Relaxed crystal structures

PbScS2 (R-3m), relaxed in r2SCAN:
{"group": "R-3m", "cell": {"a": 3.662, "c": 23.762}, "sites": [["Sc", "3a", 0, 0, 0], ["Pb", "3b", 0, 0, 0.5], ["S", "6c", 0, 0, 0.2719]]}

PbScS2 (R-3m), relaxed in r2SCAN:
{"group": "R-3m", "cell": {"a": 3.689, "c": 25.443}, "sites": [["Pb", "3a", 0, 0, 0], ["Sc", "3b", 0, 0, 0.5], ["S", "6c", 0, 0, 0.1108]]}

ScSnTe2 (R-3m), relaxed in r2SCAN:
{"group": "R-3m", "cell": {"a": 4.048, "c": 25.568}, "sites": [["Sc", "3a", 0, 0, 0], ["Sn", "3b", 0, 0, 0.5], ["Te", "6c", 0, 0, 0.265]]}

Sc2SeS (R-3m), relaxed in LDA:
{"group": "R-3m", "cell": {"a": 3.676, "c": 18.251}, "sites": [["Sc", "6c", 0, 0, 0.2402], ["Se", "3a", 0, 0, 0], ["S", "3b", 0, 0, 0.5]]}

Sc2AsP (R-3m), relaxed in LDA:
{"group": "R-3m", "cell": {"a": 3.729, "c": 18.301}, "sites": [["Sc", "6c", 0, 0, 0.2527], ["P", "3a", 0, 0, 0], ["As", "3b", 0, 0, 0.5]]}

LuScAs2 (R-3m), relaxed in r2SCAN:
{"group": "R-3m", "cell": {"a": 3.944, "c": 19.306}, "sites": [["Sc", "3a", 0, 0, 0], ["Lu", "3b", 0, 0, 0.5], ["As", "6c", 0, 0, 0.2529]]}

LuScAs2 (I41/amd), relaxed in r2SCAN:
{"group": "I4_1/amd", "origin": 1, "cell": {"a": 5.585, "c": 11.144}, "sites": [["Sc", "4a", 0, 0, 0], ["Lu", "4b", 0, 0, 0.5], ["As", "8e", 0, 0, 0.2464]]}

LuScAs2 (P63mc), relaxed in r2SCAN:
{"group": "P6_3mc", "cell": {"a": 3.932, "c": 13.162}, "sites": [["Sc", "2b", "1/3", "2/3", 0.6169], ["Lu", "2b", "1/3", "2/3", 0.8736], ["As", "2a", 0, 0, -0.0005], ["As", "2b", "1/3", "2/3", 0.2411]]}
